Relaxed structures: P4/mmm TiAl(101) on I4/mcm CuAl2(110)

3 cells of TiAl(101) on 2 of CuAl2(110), with [10-1] along [1-1-1]; the film is strained by −0.2% and −2.1% in the plane and +0.5% along its normal. The learned potential PET-MAD placed the film on the substrate, for up to three pairs of terminations. DFT then relaxed up to 6 Å on each side of the interface, with the rest of the substrate held and the rest of the film rigid, and the same atoms of each slab alone.

The strained slab of P4/mmm TiAl(101) alone (15 Al and 15 Ti atoms), relaxed in r2SCAN+rVV10:
30
Lattice="-2.3956 4.2355 0 -7.1868 -4.2355 0 0 0 23.04" pbc="T T F"
Al -7.18 -3.536 6.813
Al -4.784 -2.124 6.813
Al -2.389 -0.712 6.813
Ti -7.183 -0.693 6.946
Ti -4.788 0.719 6.946
Ti -2.392 2.131 6.946
Ti -6.426 -2.087 9.206
Al -8.825 -0.668 9.198
Ti -4.03 -0.675 9.206
Al -6.43 0.743 9.199
Ti -1.635 0.736 9.206
Al -4.034 2.155 9.198
Al -8.066 -2.063 11.519
Al -5.671 -0.651 11.519
Ti -8.066 0.761 11.519
Al -3.275 0.761 11.519
Ti -5.671 2.172 11.519
Ti -3.275 3.584 11.519
Al -7.306 -3.452 13.842
Al -4.911 -2.04 13.842
Ti -7.305 -0.629 13.816
Al -2.515 -0.628 13.842
Ti -4.91 0.782 13.816
Ti -2.514 2.194 13.816
Ti -6.561 -2.021 16.111
Ti -4.165 -0.609 16.111
Ti -1.769 0.803 16.111
Al -8.955 -0.594 16.234
Al -6.559 0.818 16.234
Al -4.163 2.23 16.234

The interface (39 Al, 12 Cu and 15 Ti atoms), relaxed in r2SCAN+rVV10:
66
Lattice="-2.3956 4.2355 0 -7.1868 -4.2355 0 0 0 35.84" pbc="T T F"
Al -7.19 -2.114 6.761
Al -4.795 2.121 6.761
Cu -8.385 0.002 7.2
Cu -5.988 0 7.196
Cu -3.594 0.002 7.2
Cu -1.197 0 7.196
Al -4.792 -2.116 7.909
Al -2.396 2.119 7.909
Al -7.188 -3.481 9.302
Al -7.188 -0.746 9.301
Al -2.397 -0.746 9.301
Al -4.792 0.754 9.302
Al -4.791 -2.117 10.635
Al -2.395 2.118 10.635
Cu -8.385 0 11.387
Cu -5.989 0 11.387
Cu -3.593 0 11.387
Cu -1.198 0 11.387
Al -7.187 -2.118 12.157
Al -4.791 2.118 12.157
Al -4.777 -0.779 13.485
Al -7.178 0.776 13.477
Al -2.382 0.776 13.506
Al -2.408 3.478 13.501
Al -7.192 -2.115 14.912
Al -4.703 2.135 14.909
Cu -5.968 0.018 15.535
Cu -8.377 -0.022 15.558
Cu -3.567 -0.02 15.598
Cu -1.185 0.059 15.639
Al -4.766 -2.131 16.566
Al -2.357 2.16 17.029
Al -7.054 -3.456 17.645
Al -2.395 -0.75 17.639
Al -7.104 -0.694 17.61
Al -4.776 0.748 17.602
Al -6.341 -2.06 19.841
Ti -8.744 -0.679 19.829
Al -3.976 -0.643 19.846
Al -1.561 0.741 19.838
Ti -6.367 0.806 19.795
Ti -3.925 2.171 19.788
Ti -7.981 -2.075 22.116
Ti -5.588 -0.65 22.119
Al -7.98 0.765 22.125
Ti -3.194 0.769 22.124
Al -5.588 2.185 22.114
Al -3.195 3.59 22.114
Ti -7.234 -3.435 24.434
Ti -4.838 -2.023 24.434
Al -7.234 -0.612 24.434
Ti -2.443 -0.611 24.434
Al -4.838 0.8 24.434
Al -2.443 2.212 24.434
Ti -8.868 -0.59 26.73
Ti -6.473 0.822 26.73
Ti -4.077 2.234 26.73
Al -6.474 -2 26.756
Al -4.078 -0.589 26.756
Al -1.683 0.823 26.756
Ti -8.124 -1.981 29.026
Ti -5.728 -0.569 29.026
Ti -3.332 0.843 29.026
Al -8.122 0.858 29.149
Al -5.726 2.27 29.149
Al -3.331 3.682 29.149
